Relaxed structures from a DFT study of HfCp(NMe2)3 adsorbed on bare Cu2O(111)

They can include metastable forms and reference structures, such as a clean host or a free molecule. Learned potentials proposed many of the starting structures, and made any amorphous part.

A slab (C11Cu64H23HfN3O32), relaxed in r2SCAN+rVV10 with the first 48 atoms held:
134
Lattice="11.9648 0 0 -5.9824 10.3618 0 0 0 33" pbc="T T F"
O 3.5 1.739 5
O 9.482 1.739 5
O 0.509 6.92 5
O 6.491 6.92 5
Cu -1.04 2.603 5.627
Cu 4.942 2.603 5.627
Cu -4.031 7.784 5.627
Cu 1.951 7.784 5.627
Cu 3.378 0.077 5.687
Cu 9.361 0.077 5.687
Cu 2.124 2.662 5.716
Cu 8.107 2.662 5.716
Cu 0.387 5.258 5.687
Cu 6.369 5.258 5.687
Cu -0.867 7.843 5.716
Cu 5.116 7.843 5.716
O 0.505 3.472 6.111
O 6.487 3.472 6.111
O -2.486 8.653 6.111
O 3.496 8.653 6.111
Cu -2.011 4.684 6.224
Cu 3.971 4.684 6.224
Cu -5.002 9.865 6.224
Cu 0.98 9.865 6.224
O -0.15 0.395 7.472
O 5.833 0.395 7.472
O -3.141 5.576 7.472
O 2.841 5.576 7.472
Cu 0.05 3.676 7.914
Cu 6.032 3.676 7.914
Cu -2.941 8.857 7.914
Cu 3.041 8.857 7.914
Cu 1.334 1.229 8.211
Cu 4.325 1.218 8.158
Cu 7.316 1.229 8.211
Cu 10.307 1.218 8.158
Cu -1.658 6.41 8.211
Cu 1.334 6.399 8.158
Cu 4.325 6.41 8.211
Cu 7.316 6.399 8.158
Cu 2.772 3.872 8.253
Cu 8.754 3.872 8.253
Cu -0.219 9.053 8.253
Cu 5.763 9.053 8.253
O 2.842 2.11 8.836
O 8.824 2.11 8.836
O -0.149 7.291 8.836
O 5.833 7.291 8.836
O -3.345 8.865 9.739
O 2.815 9.16 9.739
O -0.224 3.806 9.752
O 5.82 3.815 9.761
Cu 1.271 4.758 10.337
Cu 4.312 4.772 10.276
Cu 1.215 9.881 10.341
Cu 5.721 2.058 10.355
Cu 2.819 7.431 10.413
Cu -1.858 9.728 10.437
Cu -0.142 2.097 10.521
Cu 7.304 4.648 10.517
Cu -1.674 4.7 10.54
Cu -3.26 7.188 10.537
Cu -4.741 9.8 10.528
Cu 4.322 9.942 10.507
Cu 2.923 1.928 10.648
Cu 5.691 7.188 10.639
Cu 8.957 2.201 10.668
Cu -0.145 7.373 10.659
O 2.791 5.662 10.926
O 5.619 0.304 10.964
O -0.165 0.382 11.28
O 8.767 5.494 11.296
O 5.547 7.057 12.447
Cu 6.566 0.709 12.547
O 3.046 1.763 12.475
O 9.101 2.326 12.512
Cu 3.242 4.72 12.51
O -0.109 7.485 12.487
Cu 1.627 2.922 12.738
Cu 0.139 5.65 12.65
Cu 7.153 7.985 12.713
Cu -1.239 3.151 12.75
Cu 5.681 5.23 12.796
Cu -1.821 8.114 12.781
Cu 4.145 8.226 12.758
Cu 1.37 8.529 12.839
Cu -3.179 10.33 12.806
Cu 8.939 0.553 12.96
Cu 4.549 2.704 12.967
Cu 7.438 2.97 12.963
Cu 8.558 5.831 13.126
Cu -5.841 10.347 13.087
O 0.278 3.966 13.294
O 2.866 9.23 13.559
O 5.918 3.641 13.654
O -3.347 8.698 13.689
H -1.453 5.056 14.657
H 5.885 6.462 14.671
H 2.008 1.385 14.806
H -1.222 6.806 14.781
H 0.36 2.012 14.922
N -3.252 6.162 15.033
N -5.476 10.239 14.987
C -1.788 5.961 15.179
C 1.038 1.227 15.281
H 4.429 7.217 15.327
H 10.539 0.696 15.359
H 4.628 9.298 15.43
H 8.581 4.096 15.523
H 7.048 4.95 15.603
C 5.37 6.711 15.602
Hf -4.063 8.34 15.621
C 5.178 10.204 15.668
C 8.11 5.049 15.799
H -0.954 8.86 15.877
H 3.481 0.653 16.105
H 5.101 5.761 16.088
H -1.506 5.819 16.228
H 1.155 1.388 16.361
N 6.208 7.531 16.453
C -1.804 8.957 16.538
C -2.631 10.093 16.648
H 5.301 10.271 16.758
H 8.262 5.195 16.878
C -2.302 7.974 17.426
H -1.889 6.997 17.6
H 4.476 7.995 17.555
C -3.645 9.807 17.604
C 5.523 7.705 17.719
H 1.546 0.109 17.914
C -3.422 8.504 18.091
H 5.509 6.767 18.295
H 5.978 8.48 18.332
H -4.012 7.979 18.823

A slab (C11Cu64H23HfN3O32), relaxed in r2SCAN+rVV10 with the first 48 atoms held:
134
Lattice="11.9648 0 0 -5.9824 10.3618 0 0 0 33" pbc="T T F"
O 3.5 1.739 5
O 9.482 1.739 5
O 0.509 6.92 5
O 6.491 6.92 5
Cu -1.04 2.603 5.627
Cu 4.942 2.603 5.627
Cu -4.031 7.784 5.627
Cu 1.951 7.784 5.627
Cu 3.378 0.077 5.687
Cu 9.361 0.077 5.687
Cu 2.124 2.662 5.716
Cu 8.107 2.662 5.716
Cu 0.387 5.258 5.687
Cu 6.369 5.258 5.687
Cu -0.867 7.843 5.716
Cu 5.116 7.843 5.716
O 0.505 3.472 6.111
O 6.487 3.472 6.111
O -2.486 8.653 6.111
O 3.496 8.653 6.111
Cu -2.011 4.684 6.224
Cu 3.971 4.684 6.224
Cu -5.002 9.865 6.224
Cu 0.98 9.865 6.224
O -0.15 0.395 7.472
O 5.833 0.395 7.472
O -3.141 5.576 7.472
O 2.841 5.576 7.472
Cu 0.05 3.676 7.914
Cu 6.032 3.676 7.914
Cu -2.941 8.857 7.914
Cu 3.041 8.857 7.914
Cu 1.334 1.229 8.211
Cu 4.325 1.218 8.158
Cu 7.316 1.229 8.211
Cu 10.307 1.218 8.158
Cu -1.658 6.41 8.211
Cu 1.334 6.399 8.158
Cu 4.325 6.41 8.211
Cu 7.316 6.399 8.158
Cu 2.772 3.872 8.253
Cu 8.754 3.872 8.253
Cu -0.219 9.053 8.253
Cu 5.763 9.053 8.253
O 2.842 2.11 8.836
O 8.824 2.11 8.836
O -0.149 7.291 8.836
O 5.833 7.291 8.836
O 5.675 3.994 9.719
O 2.638 8.954 9.731
O -0.101 3.747 9.768
O -3.254 9.017 9.751
Cu 7.287 4.706 10.315
Cu -3.164 7.264 10.35
Cu -1.742 9.965 10.295
Cu 5.712 2.284 10.432
Cu -1.6 4.598 10.439
Cu -4.769 9.832 10.447
Cu 4.138 9.825 10.392
Cu 1.219 9.952 10.392
Cu -0.197 2.028 10.462
Cu 1.326 4.66 10.533
Cu 4.2 4.788 10.531
Cu 2.657 7.282 10.552
Cu 2.904 2.011 10.655
Cu 8.675 2.2 10.656
Cu -0.316 7.187 10.652
Cu 5.592 7.359 10.657
O 5.724 0.531 10.989
O -3.109 5.508 10.957
O 11.636 0.288 11.069
O 2.72 5.591 11.334
O 2.983 1.889 12.484
O 8.592 2.342 12.482
Cu 7.859 5.93 12.502
O -0.502 7.071 12.481
O 5.337 7.526 12.482
Cu -1.62 2.926 12.641
Cu 1.425 2.884 12.62
Cu -0.703 9.974 12.584
Cu -0.271 5.248 12.659
Cu 8.477 0.522 12.816
Cu 4.372 3.055 12.829
Cu 0.941 8.191 12.815
Cu 2.848 0.083 12.85
Cu 11.277 0.314 12.928
Cu 7.116 3.386 12.856
Cu 6.997 8.182 12.938
Cu 3.778 8.43 12.861
Cu 5.51 5.767 12.978
Cu -2.039 7.962 12.957
Cu 2.318 5.441 13.155
O -0.077 3.582 13.499
O 2.269 9.214 13.463
O 5.632 4.095 13.603
O -3.448 8.845 13.64
H 0.692 1.242 14.215
C -0.168 0.81 14.76
H -1.573 5.515 14.896
H 10.149 2.384 14.977
N 1.936 5.377 15.045
H 0.362 6.816 15.021
H 2.737 1.19 15.079
H 1.974 7.509 15.253
C 10.786 1.633 15.438
H 3.775 4.368 15.425
H 3.886 6.135 15.445
Hf 0.535 3.628 15.461
C 1.332 6.654 15.495
H -5.063 9.375 15.51
C 3.254 5.279 15.716
C 6.094 10.08 15.653
H -2.814 4.963 16.03
C -1.805 5.395 15.964
C 2.876 1.53 16.108
H 3.91 1.898 16.198
N 1.928 2.565 16.449
H -1.841 6.406 16.395
C 10.426 0.96 16.601
N -0.822 4.555 16.63
H 1.176 6.636 16.582
C 5.24 10.159 16.736
H 2.77 0.654 16.762
H 3.136 5.296 16.807
H 9.613 1.244 17.255
H 5.188 9.455 17.556
C 2.103 2.999 17.824
H 3.148 3.272 18.025
H 1.5 3.889 18.042
C -1.195 4.312 18.007
H -2.228 3.942 18.068
H 1.812 2.215 18.538
H -0.556 3.556 18.464
H -1.137 5.229 18.612
